Relaxed structures: amorphous SiO2/HfO2 with an oxide layer of 75% Zr and 25% Ba

Each slab has the added oxide between SiO2 below and HfO2 above. Learned potentials melted, quenched and relaxed it. DFT then relaxed only its middle, for up to 12 steps.

A slab (Ba2Hf24O110Si24Zr6), relaxed in r2SCAN:
166
Lattice="10.5 0 0 0 10.5 0 0 0 29" pbc="T T F"
O 4.976 3.59 5.178
O 7.311 4.863 5.23
O 5.118 6.359 5.238
O 6.064 8.851 5.29
O 5.819 0.955 5.379
O 8.28 0.032 5.511
O 8.697 2.614 5.484
O 0.345 1.408 5.557
O 3.318 1.573 5.657
Si 5.746 4.946 5.694
Si 4.845 2.131 5.93
O 3.46 8.271 5.893
Si 6.719 10.214 5.915
Si 8.514 4.124 6.042
O 9.864 5.05 5.988
Si 5.002 7.804 5.968
Si 9.296 1.217 6.06
Si 1.825 1.175 6.234
O 1.703 10.051 6.24
O 1.164 7.209 6.445
Si 2.095 8.552 6.72
Si 0.31 5.913 7.019
O 5.679 4.941 7.327
O 5.481 2.404 7.44
O 1.847 2.175 7.522
O 7.958 3.794 7.538
O 5.318 7.782 7.568
O 6.62 9.999 7.552
O 9.252 0.925 7.69
O 1.253 4.799 7.752
Si 6.4 3.652 8.011
O 9.771 6.56 8.045
O 2.117 8.838 8.319
Si 1.799 3.466 8.501
Si 5.643 9.071 8.501
O 8.858 8.914 8.719
O 4.357 10.012 8.819
Si 8.971 0.028 9.016
Si 9.546 7.559 9.293
O 3.054 3.845 9.428
Si 2.9 9.705 9.462
O 0.732 2.791 9.634
O 6.316 3.632 9.6
O 10.339 0.227 9.841
O 2.333 0.657 9.903
O 6.333 8.656 9.887
O 7.752 0.559 9.977
O 0.413 7.591 10.142
O 8.367 6.879 10.165
O 5.897 6.17 10.289
Si 0.918 1.296 10.37
O 2.578 6.103 10.531
Si 6.897 7.367 10.665
O 2.814 8.715 10.726
Si 6.002 4.647 10.819
Si 3.029 4.575 10.937
Si 1.818 7.46 11.001
Ba 10.066 4.407 11.438
O 4.557 4.374 11.482
Si 7.613 0.586 11.617
O 7.239 4.517 11.832
O 0.664 1.45 11.957
O 2.052 4.019 12.051
O 6.985 7.682 12.25
O 6.145 0.415 12.29
O 8.167 1.976 12.267
O 8.695 10.067 12.275
O 1.456 7.43 12.539
O 9.405 6.602 12.726
Zr 9.834 0.824 13.348
Si 7.975 7.022 13.35
Zr 7.485 3.677 13.662
Si 5.733 0.991 13.78
O 5.803 2.651 13.8
O 9.525 3.141 13.779
O 4.153 0.625 13.901
O 7.189 5.777 14.092
Zr 0.349 7.263 14.161
O 0.124 9.556 14.19
Ba 3.008 3.509 14.615
O 8.477 7.771 14.738
O 2.282 6.267 14.782
O 6.637 0.518 15.045
O 10.021 5.547 15.162
Si 3.516 0.154 15.339
O 2.026 0.79 15.389
O 3.518 9.034 15.421
O 9.829 1.19 15.486
O 7.867 4.067 15.748
Hf 9.79 3.217 15.799
Zr 8.349 6.122 15.987
O 0.821 8.028 16.101
Hf 0.545 10.14 16.115
Hf 2.809 7.349 16.233
O 1.072 3.746 16.333
O 4.366 1.001 16.422
Zr 6.189 0.547 17.131
O 7.258 9.259 17.418
O 4.078 3.612 17.524
O 4.31 6.69 17.544
O 6.882 6.116 17.576
O 6.655 2.538 17.73
O 9.513 6.439 17.739
O 9.454 3.028 17.812
O 1.76 6.228 17.82
O 2.003 9.474 17.753
O 9.905 9.581 17.764
Hf 5.86 4.327 18.029
O 4.839 9.605 17.979
Hf 5.936 7.939 18.22
Zr 0.774 4.102 18.344
Hf 0.573 7.914 18.307
O 1.634 2.321 18.633
O 7.183 0.678 19.131
Hf 8.257 2.431 19.324
Hf 3.366 2.821 19.29
Hf 3.343 9.626 19.304
Hf 8.534 9.691 19.274
Hf 8.421 6.088 19.427
Hf 3.2 6.241 19.372
O 7.353 4.346 19.472
O 7.317 7.867 19.63
O 2.204 4.532 19.725
O 2.064 7.922 19.718
O 4.128 0.981 19.754
O 4.744 4.601 19.763
O 9.915 4.651 19.84
O 4.59 7.931 19.832
O 9.594 0.944 19.852
O 9.809 7.935 19.86
O 3.38 2.727 21.485
O 8.631 2.723 21.484
O 3.382 6.22 21.479
O 8.63 6.225 21.479
O 3.38 9.736 21.477
O 8.628 9.735 21.475
O 0.655 2.725 21.683
O 5.906 2.722 21.673
O 0.652 6.222 21.676
O 5.904 6.218 21.68
O 0.653 9.726 21.673
O 5.902 9.721 21.677
Hf 4.787 0.972 21.965
Hf 10.037 0.975 21.968
Hf 4.787 4.468 21.97
Hf 10.039 4.471 21.971
Hf 4.793 7.97 21.966
Hf 10.04 7.975 21.963
Hf 2.124 2.723 23.07
Hf 7.37 2.719 23.066
Hf 2.125 6.222 23.062
Hf 7.375 6.219 23.065
Hf 2.124 9.727 23.06
Hf 7.375 9.724 23.062
O 3.413 0.975 23.439
O 8.662 0.971 23.44
O 3.415 4.474 23.443
O 8.663 4.474 23.439
O 3.417 7.976 23.432
O 8.667 7.976 23.432
O 0.971 0.972 23.494
O 6.22 0.972 23.491
O 0.974 4.476 23.497
O 6.223 4.467 23.495
O 0.978 7.975 23.485
O 6.228 7.97 23.491

A slab (Ba2Hf24O110Si24Zr6), relaxed in r2SCAN:
166
Lattice="10.5 0 0 0 10.5 0 0 0 30" pbc="T T F"
O 4.485 0.013 5.058
O 4.401 7.62 5.121
O 4.502 2.638 5.605
O 2.312 8.982 5.698
Si 3.951 9.093 5.657
O 3.802 5.15 5.8
Si 5.057 1.201 6.055
O 6.688 1.162 6.22
O 2.048 3.235 6.433
Si 3.596 3.694 6.449
Si 4.222 6.594 6.402
O 0.42 6.954 6.835
Si 1.615 8.083 6.908
O 8.996 0.065 7.107
O 10.227 4.294 7.058
O 5.656 6.439 7.144
O 4.698 9.013 7.121
O 8.428 6.353 7.334
O 2.917 7.122 7.316
Si 7.608 0.792 7.536
Si 0.862 3.185 7.533
O 4.47 0.941 7.573
Si 9.959 5.845 7.574
O 0.477 1.61 7.716
O 0.916 9.347 7.708
Si 10.395 0.1 7.97
O 4.059 3.789 7.996
Si 6.963 6.134 8.036
O 6.933 4.547 8.327
Si 5.059 10.08 8.269
O 8.03 2.126 8.408
O 6.671 10.283 8.435
O 1.39 3.783 8.959
O 10.37 5.909 9.145
Si 7.263 3.268 9.238
O 6.827 7.207 9.246
O 4.219 9.539 9.491
O 9.766 10.414 9.478
O 5.843 2.552 9.614
Si 4.459 3.453 9.578
Si 0.932 4.977 9.977
O 4.946 4.799 10.372
O 3.418 2.587 10.527
O 8.142 3.758 10.496
O 2.167 5.731 10.643
Si 7.029 7.629 10.789
O 0.74 8.902 10.832
Si 9.719 9.47 10.788
O 8.469 8.416 10.884
Si 4.36 9.304 11.059
O 0.098 4.333 11.191
O 5.874 8.739 11.317
O 6.845 6.254 11.614
O 3.18 8.313 11.575
O 4.048 0.274 11.662
Si 9.2 3.819 11.735
O 1.38 1.4 11.812
Si 3.026 1.633 11.801
Si 5.738 5.015 11.836
Si 1.669 8.738 12.136
O 9.602 10.367 12.134
O 9.384 2.285 12.213
O 6.231 3.643 12.476
Zr 2.743 6.08 12.571
Si 10.48 1.159 12.681
Ba 6.681 1.168 12.758
O 4.636 5.626 12.834
O 1.085 7.424 12.887
O 8.822 4.697 13.04
O 3.458 2.027 13.28
O 1.781 9.812 13.331
O 1.997 4.693 13.622
O 10.48 1.12 14.302
O 3.216 7.45 14.268
O 7.905 2.785 14.648
Si 8.716 4.203 14.599
Zr 2.75 0.851 14.942
O 5.971 7.038 14.902
Zr 1.051 8.244 14.893
O 9.536 8.272 14.9
O 7.503 0.025 15.116
Ba 5.292 3.616 15.173
O 10.186 3.9 15.201
Si 4.406 7.11 15.349
O 4.641 0.644 15.405
Hf 1.537 4.471 15.504
O 7.891 5.255 15.495
O 2.373 2.647 15.647
Zr 8.838 1.299 15.74
Zr 7.927 7.356 15.655
O 3.714 5.68 16.002
O 0.915 6.547 15.958
O 1.988 9.658 16.023
O 4.483 8.396 16.379
Zr 6.104 10.347 16.764
O 6.955 1.692 17.047
O 7.262 8.571 17.065
O 9.414 0.739 17.545
O 5.665 5.016 17.543
O 8.878 6.641 17.466
O 1.5 4.682 17.622
O 8.951 3.524 17.73
Hf 0.452 6.693 18.021
Hf 3.325 8.817 17.957
O 3.739 3.042 18.129
Hf 3.707 4.947 18.069
O 4.548 0.218 18.23
Hf 7.522 5.092 18.171
O 1.28 1.919 18.335
O 2.447 7.071 18.303
O 10.294 8.564 18.422
Hf 0.212 3.564 18.766
O 2.091 10.068 18.789
O 7.185 10.189 18.817
Hf 7.765 1.997 18.924
Hf 0.211 0.19 19.012
Hf 8.246 8.366 19.067
Hf 3.11 1.449 19.226
O 4.784 8.383 19.241
O 7.073 6.673 19.338
O 7.278 3.816 19.613
O 10.325 5.589 19.622
O 9.605 2.1 19.927
O 6.182 1.625 20.149
O 3.949 5.272 20.051
Hf 5.674 10.111 20.221
O 9.353 9.889 20.297
O 1.29 3.639 20.477
Hf 5.2 6.84 20.492
O 1.331 0.85 20.788
O 3.838 2.568 20.803
O 3.842 0.071 20.931
O 6.663 8.498 20.988
O 9.151 7.54 21.152
Hf 0.188 2.356 21.725
Hf 2.899 4.142 21.681
O 3.782 7.539 21.689
Hf 10.271 5.931 21.947
Hf 5.504 2.301 22.007
O 6.215 6.099 22.078
Hf 10.097 9.314 22.1
O 6.339 0.295 22.169
O 1.795 5.665 22.314
Hf 2.698 0.574 22.549
O 9.888 3.999 22.596
Hf 7.561 7.617 22.631
O 9.847 0.831 22.692
O 1.946 2.502 22.722
O 4.58 4.126 22.823
O 7.368 2.706 22.887
O 1.413 9.629 22.853
O 0.326 7.54 23.101
Hf 2.417 7.698 23.105
O 8.503 9.297 23.248
O 8.624 6.039 23.337
O 4.414 1.317 23.373
Hf 8.136 0.955 23.807
Hf 5.222 5.839 23.846
O 3.534 9.431 23.805
Hf 5.454 9.882 23.787
Hf 8.26 4.082 24.022
O 6.02 7.91 23.957
O 3.467 6.571 24.349
O 6.606 4.841 24.821
O 8.859 2.426 24.926
O 6.694 0.263 24.977

A slab (Ba2Hf24O110Si24Zr6), relaxed in r2SCAN:
166
Lattice="10.5 0 0 0 10.5 0 0 0 29" pbc="T T F"
O 0.985 2.749 5.067
O 1.237 5.369 5.194
O 4.037 5.784 5.265
O 2.121 0.061 5.441
O 10.129 0.573 5.442
O 2.299 7.861 5.419
O 9.185 4.072 5.65
Si 2.515 6.272 5.742
O 8.583 8.67 5.747
Si 1.067 1.28 5.777
O 7.373 2.01 5.829
Si 0.334 4.105 5.764
O 6.572 4.59 5.753
O 6.233 7.219 5.813
Si 5.492 5.781 6.079
Si 7.741 3.559 6.281
Si 1.964 9.177 6.316
O 6.373 9.893 6.286
Si 7.108 8.425 6.445
Si 9.562 9.841 6.355
Si 7.122 0.737 6.844
O 0.416 9.106 6.866
O 1.441 1.63 7.345
O 8.574 0.166 7.372
O 0.587 4.054 7.365
O 2.531 6.176 7.36
O 5.068 5.57 7.639
O 2.905 9.26 7.642
O 7.752 3.458 7.936
O 3.155 3.699 7.91
O 7.347 8.009 8.005
O 6.284 1.317 8.101
Si 1.657 3.068 8.082
Si 3.575 5.255 8.194
Si 7.138 2.365 9.084
Si 2.522 9.348 9.204
Si 8.141 8.146 9.4
O 9.608 8.826 9.424
O 1.194 2.951 9.592
O 8.443 6.565 9.7
O 1.729 7.984 9.692
O 3.538 5.577 9.768
O 1.268 10.299 9.762
O 3.845 9.832 9.967
O 7.895 1.267 10.081
O 6.449 3.351 10.182
Si 0.478 8.924 10.264
O 7.224 9.08 10.397
O 3.336 1.922 10.727
Si 1.951 2.713 10.967
Si 7.191 0.131 11.082
Si 4.034 0.469 11.118
Si 8.634 5.868 11.144
O 5.629 0.635 11.191
Si 3.461 5.269 11.349
O 9.507 4.531 11.409
O 7.046 5.585 11.523
Si 6.297 4.131 11.596
O 2.186 4.24 11.611
O 4.733 4.393 11.816
O 0.359 8.739 11.847
O 0.904 2.163 12.066
O 9.151 7.04 12.093
O 3.366 6.559 12.282
O 3.299 0.062 12.48
O 7.706 10.411 12.573
O 6.886 3.497 12.963
Zr 0.121 4.02 12.995
Si 10.494 7.634 13.059
Ba 6.723 7.791 13.186
O 0.533 5.982 13.399
Zr 1.936 0.95 13.709
O 1.456 8.169 13.943
O 9.129 3.351 14.208
O 9.38 8.187 14.166
O 1.737 2.966 14.274
Si 7.63 4.07 14.332
Zr 2.934 6.804 14.257
O 8.02 5.654 14.407
O 0.374 0.113 14.567
O 4.936 6.388 14.765
Ba 8.436 0.259 14.978
O 2.7 5.121 15.226
O 2.857 0.278 15.25
O 6.619 3.798 15.578
Si 2.164 3.655 15.684
Zr 8.968 6.952 15.736
Zr 1.526 9.329 15.772
O 3.151 8.022 16.028
O 7.47 8.118 16.051
Zr 4.862 5.009 16.231
O 3.573 3.141 16.341
O 0.226 7.726 16.386
O 0.862 3.66 16.577
O 3.456 5.565 17.691
O 5.701 6.497 17.714
O 1.229 9.782 17.698
O 8.858 1.454 17.84
O 8.885 6.655 17.89
O 5.434 9.044 17.906
O 5.517 3.886 17.977
O 8.834 3.952 18.005
Hf 3.82 7.723 17.95
O 8.877 9.25 18.004
O 5.487 1.38 18.102
O 1.959 1.831 18.189
Hf 0.044 2.752 18.179
Hf 7.176 8.067 18.202
Hf 3.841 2.602 18.377
Hf 7.212 2.747 18.405
Hf 0.058 8.085 18.434
O 1.899 7.273 18.497
O 3.454 9.411 19.295
O 0.449 4.318 19.36
Hf 8.89 0.124 19.514
Hf 1.831 0.173 19.474
Hf 5.423 5.334 19.504
Hf 8.918 5.361 19.502
Hf 2.101 5.537 19.491
Hf 5.289 10.405 19.483
O 3.615 4.085 19.742
O 7.115 9.487 19.737
O 7.159 4.201 19.836
O 0.062 1.545 19.908
O 7.181 6.734 19.886
O 0.141 9.5 19.923
O 3.702 1.334 19.998
O 7.299 1.531 19.985
O 0.005 6.706 20.003
O 3.908 6.742 19.97
O 1.924 0.319 21.628
O 5.433 0.322 21.626
O 8.934 0.322 21.622
O 1.922 5.571 21.63
O 5.432 5.575 21.626
O 8.929 5.575 21.633
O 1.927 2.843 21.828
O 5.43 2.847 21.819
O 8.928 2.849 21.82
O 1.937 8.096 21.825
O 5.436 8.099 21.817
O 8.939 8.097 21.825
Hf 0.176 1.729 22.111
Hf 3.68 1.731 22.114
Hf 7.181 1.731 22.107
Hf 0.186 6.979 22.119
Hf 3.686 6.982 22.112
Hf 7.186 6.982 22.113
Hf 1.928 4.314 23.214
Hf 5.431 4.316 23.208
Hf 8.928 4.315 23.213
Hf 1.937 9.564 23.214
Hf 5.439 9.564 23.209
Hf 8.939 9.567 23.209
O 0.18 0.353 23.583
O 3.683 0.355 23.582
O 7.19 0.355 23.577
O 0.174 3.162 23.64
O 3.682 3.166 23.639
O 7.178 3.165 23.636
O 0.18 5.604 23.59
O 3.679 5.606 23.58
O 7.177 5.607 23.585
O 0.191 8.412 23.646
O 3.692 8.414 23.64
O 7.186 8.415 23.638

A slab (Ba2Hf24O110Si24Zr6), relaxed in r2SCAN:
166
Lattice="10.5 0 0 0 10.5 0 0 0 29" pbc="T T F"
O 3.092 10.142 5.037
O 5.09 1.649 5.054
O 2.459 2.173 5.07
O 7.808 2.2 5.319
O 2.63 7.328 5.344
Si 3.602 1.123 5.54
O 10.441 2.784 5.634
O 6.095 4.151 5.581
O 2.141 4.635 5.728
O 9.418 0.23 5.798
Si 6.279 2.517 5.771
O 0.182 6.115 5.79
Si 3.26 8.761 5.887
Si 1.507 3.139 5.967
Si 9.194 1.832 6.096
Si 1.749 6.162 6.12
O 4.846 8.746 6.111
O 8.343 5.433 6.227
O 9.32 8.074 6.354
O 6.265 6.781 6.527
Si 6.777 5.261 6.571
O 7.219 9.412 6.649
Si 9.443 6.507 6.726
Si 8.832 9.543 6.75
Si 6.088 8.315 7.017
O 3.617 1.126 7.17
O 6.202 2.205 7.37
O 2.619 8.9 7.365
O 1.699 2.822 7.561
O 8.988 1.961 7.721
O 1.749 6.509 7.727
O 6.53 4.688 8.071
Si 3.077 2.262 8.198
O 9.324 9.931 8.249
O 4.138 3.494 8.298
Si 5.746 3.326 8.448
O 9.465 6.393 8.357
Si 2.61 7.685 8.439
O 5.972 8.357 8.649
O 3.969 6.852 8.753
Si 9.031 0.866 8.942
O 1.395 7.932 9.51
O 2.976 1.366 9.59
Si 10.479 7.049 9.57
Si 4.832 7.925 9.659
O 3.739 9.159 9.809
O 7.67 0.868 9.856
O 10.222 1.049 10.027
O 6.069 2.915 9.962
O 9.588 8.212 10.304
Si 3.646 0.171 10.472
O 0.242 5.857 10.626
O 5.201 0.522 10.735
Si 6.456 1.535 10.696
O 9.417 3.41 10.799
O 7.82 6.282 11.118
O 5.39 7.441 11.061
Si 10.103 2.046 11.291
Zr 9.264 5.116 11.818
O 1.089 2.298 11.903
Si 6.791 7.277 11.872
O 2.955 10.496 11.945
Hf 9.435 8.661 12.123
O 7.455 8.729 12.218
O 6.667 1.89 12.27
O 9.129 1.467 12.496
O 2.199 7.989 12.541
O 0.397 9.9 12.627
Si 1.95 9.564 12.873
O 9.919 6.966 13.047
Si 7.949 2.371 13.194
O 8.279 3.941 13.214
O 0.669 4.536 13.208
Si 1.245 3.01 13.344
O 6.514 6.549 13.264
Zr 1.419 6.455 13.494
O 2.837 3.084 13.747
O 3.388 5.636 14.041
O 0.423 2.181 14.435
O 2.319 9.806 14.447
Ba 4.702 0.596 14.459
O 5.266 3.99 14.451
O 4.656 8.192 14.535
O 7.485 2.026 14.728
Si 3.647 4.145 14.672
Zr 5.423 6.291 14.811
O 1.376 7.095 15.32
Hf 3.112 8.204 15.714
Hf 6.63 3.415 15.909
O 6.891 5.442 15.921
O 2.622 1.7 16.008
Zr 0.697 1.134 16.073
O 3.506 4.239 16.276
O 9.883 10.068 16.378
O 5.274 2.216 16.587
O 4.25 6.703 16.579
O 3.824 9.703 16.766
Ba 9.273 6.092 16.982
O 10.036 2.437 17.071
Zr 3.501 2.415 17.633
O 7.578 7.939 17.931
O 7.498 3.786 17.955
Hf 8.876 9.529 17.963
O 7.407 0.634 18.118
Hf 3.618 5.621 18.135
O 1.936 0.689 18.164
O 2.143 4.069 18.181
O 2.597 7.657 18.297
Zr 8.76 2.201 18.555
O 10.278 8.294 18.577
O 4.688 3.879 18.732
Hf 3.444 9.688 18.654
O 4.47 0.988 18.984
O 9.692 0.397 19.204
O 5.269 6.186 19.215
O 0.021 5.793 19.277
Hf 6.382 4.327 19.647
O 5.154 9.119 19.56
Hf 1.132 7.475 19.698
Hf 6.614 7.635 19.651
Hf 6.247 0.461 19.756
Hf 1.094 4.214 19.817
Hf 0.966 0.928 19.877
O 10.208 2.726 19.871
O 7.232 2.391 20.195
O 2.455 5.838 20.217
O 7.587 5.888 20.245
O 2.029 9.489 20.223
O 2.278 2.431 20.298
O 7.603 9.414 20.26
O 1.109 0.666 21.894
O 6.359 0.661 21.905
O 1.104 4.162 21.894
O 6.354 4.156 21.907
O 1.107 7.663 21.896
O 6.356 7.652 21.907
O 3.638 0.661 22.09
O 8.887 0.659 22.099
O 3.634 4.165 22.092
O 8.881 4.156 22.107
O 3.636 7.663 22.091
O 8.884 7.658 22.102
Hf 2.521 2.412 22.373
Hf 7.77 2.406 22.394
Hf 2.52 5.913 22.375
Hf 7.77 5.907 22.394
Hf 2.521 9.413 22.375
Hf 7.773 9.408 22.389
Hf 5.104 0.659 23.486
Hf 10.362 0.66 23.485
Hf 5.103 4.16 23.488
Hf 10.362 4.157 23.486
Hf 5.103 7.659 23.488
Hf 10.36 7.659 23.485
O 1.157 2.412 23.851
O 3.958 2.412 23.902
O 6.4 2.406 23.866
O 9.214 2.406 23.919
O 1.156 5.91 23.852
O 3.957 5.913 23.907
O 6.401 5.905 23.866
O 9.216 5.91 23.916
O 1.155 9.415 23.85
O 3.957 9.411 23.91
O 6.399 9.409 23.857
O 9.214 9.411 23.916

A slab (Ba2Hf24O110Si24Zr6), relaxed in r2SCAN:
166
Lattice="10.5 0 0 0 10.5 0 0 0 29" pbc="T T F"
O 4.387 8.602 5.043
O 2.157 7.042 5.183
O 7.006 9.18 5.208
O 1.742 9.541 5.261
O 4.971 0.527 5.453
O 9.665 8.575 5.47
Si 2.89 8.423 5.618
Si 5.517 9.542 5.759
O 5.868 2.868 5.897
O 2.182 4.626 5.922
O 10.315 5.756 5.862
O 10.125 0.453 5.99
O 7.888 6.806 5.966
Si 8.16 8.385 6.041
O 8.047 4.34 6.067
Si 0.329 9.527 6.08
O 3.144 2.26 6.205
Si 1.388 6 6.16
Si 4.702 1.822 6.364
O 0.4 2.81 6.381
Si 8.85 5.644 6.531
Si 1.938 3.24 6.685
Si 7.188 3.207 6.789
O 8.286 2.009 6.944
Si 9.874 1.693 6.962
O 3.113 8.473 7.235
O 5.635 9.435 7.373
O 8.072 8.752 7.636
O 0.643 9.047 7.618
O 1.496 6.551 7.691
O 4.987 1.571 7.956
O 8.966 5.626 8.154
Si 1.843 8.073 8.159
O 1.97 3.516 8.27
O 6.578 3.609 8.258
O 10.328 1.296 8.447
Si 6.776 9.222 8.499
Si 5.539 2.649 9.069
O 7.382 0.02 9.25
O 6.062 8.304 9.613
Si 2.631 3.096 9.672
O 4.222 3.369 9.696
O 2.152 8.195 9.693
Si 9.01 5.884 9.758
Si 0.504 1.32 9.913
O 2.14 1.53 9.858
O 10.201 4.863 10.161
O 6.201 1.968 10.393
O 7.531 5.517 10.378
O 9.455 7.27 10.442
Si 7.033 0.618 10.684
O 0.175 0.007 10.811
O 10.426 2.485 10.881
O 2.044 3.914 10.943
O 3.327 6.165 11.077
Si 2.714 7.623 11.097
Si 5.613 8.539 11.157
Si 0.414 3.991 11.289
O 4.002 8.652 11.411
O 8.311 0.979 11.611
O 6.137 10.059 11.554
Si 7.019 5.884 11.894
O 6.268 7.357 11.992
Si 9.677 0.183 12.105
O 1.524 7.877 12.159
O 5.88 4.816 12.343
Zr 9.991 7.447 12.459
Zr 3.893 4.936 12.605
O 9.202 9.242 12.584
O 0.181 4.553 12.747
O 8.352 6.028 12.795
Ba 2.625 10.301 13.098
O 10.462 0.949 13.316
O 3.277 3.292 13.478
Ba 6.845 1.428 13.927
O 3.61 6.19 14.052
O 10.145 7.002 14.391
Zr 9.515 4.957 14.493
O 4.263 0.886 14.634
O 8.285 3.393 14.706
Si 10.49 0.464 14.949
O 0.785 9.549 14.883
O 3.606 8.709 15.009
O 8.96 0.267 15.328
Zr 3.749 2.75 15.367
O 5.584 3.337 15.375
Si 3.478 7.127 15.389
O 6.401 9.902 15.471
O 0.381 4.634 15.773
O 0.9 1.449 15.863
O 7.907 5.649 16.021
O 2.016 6.859 16.111
Zr 0.224 8.043 16.235
Hf 4.589 10.054 16.244
O 4.685 6.774 16.4
Hf 7.278 3.735 16.46
O 8.703 8.255 16.519
O 2.642 3.572 16.925
Hf 7.792 10.095 16.881
O 3.651 1.3 16.985
O 8.199 1.994 17.063
Hf 1.367 5.185 17.469
Zr 1.638 1.858 17.744
O 10.233 6.498 17.718
Hf 8.137 6.654 17.711
O 5.96 0.308 17.779
O 0.268 9.331 17.759
O 3.77 8.98 17.927
O 5.962 3.221 18.018
O 6.776 8.352 18.043
O 8.265 4.443 18.274
O 0.499 3.496 18.365
Hf 4.569 7.028 18.38
O 2.95 5.975 18.543
Hf 9.199 2.465 18.699
Hf 4.797 1.708 18.792
O 8.296 0.121 18.947
O 6.29 5.985 18.867
O 0.172 1.103 19.099
O 2.815 1.076 19.265
Hf 10.153 9.634 19.635
Hf 6.63 4.186 19.725
Hf 6.698 9.503 19.721
Hf 3.273 9.659 19.828
O 5.101 0.273 20.138
O 4.873 8.22 20.163
O 8.513 8.406 20.179
O 1.47 8.806 20.177
O 8.137 2.866 20.271
O 5.02 3.087 20.266
O 3.19 4.318 21.897
O 6.692 4.314 21.897
O 10.189 4.317 21.896
O 3.197 9.563 21.892
O 6.691 9.566 21.895
O 10.198 9.568 21.892
O 3.193 1.79 22.083
O 6.688 1.789 22.088
O 10.19 1.792 22.09
O 3.191 7.038 22.093
O 6.695 7.036 22.085
O 10.187 7.04 22.091
Hf 1.441 2.907 22.376
Hf 4.94 2.909 22.378
Hf 8.439 2.907 22.378
Hf 1.44 8.154 22.375
Hf 4.944 8.155 22.377
Hf 8.44 8.157 22.376
Hf 3.193 0.319 23.474
Hf 6.689 0.321 23.479
Hf 10.192 0.319 23.476
Hf 3.188 5.569 23.483
Hf 6.691 5.571 23.48
Hf 10.186 5.569 23.481
O 1.445 9.523 23.847
O 4.944 9.526 23.849
O 8.444 9.53 23.844
O 1.445 1.465 23.899
O 4.938 1.47 23.906
O 8.438 1.469 23.905
O 1.438 4.273 23.852
O 4.937 4.277 23.853
O 8.438 4.277 23.852
O 1.434 6.715 23.905
O 4.943 6.718 23.904
O 8.437 6.721 23.911
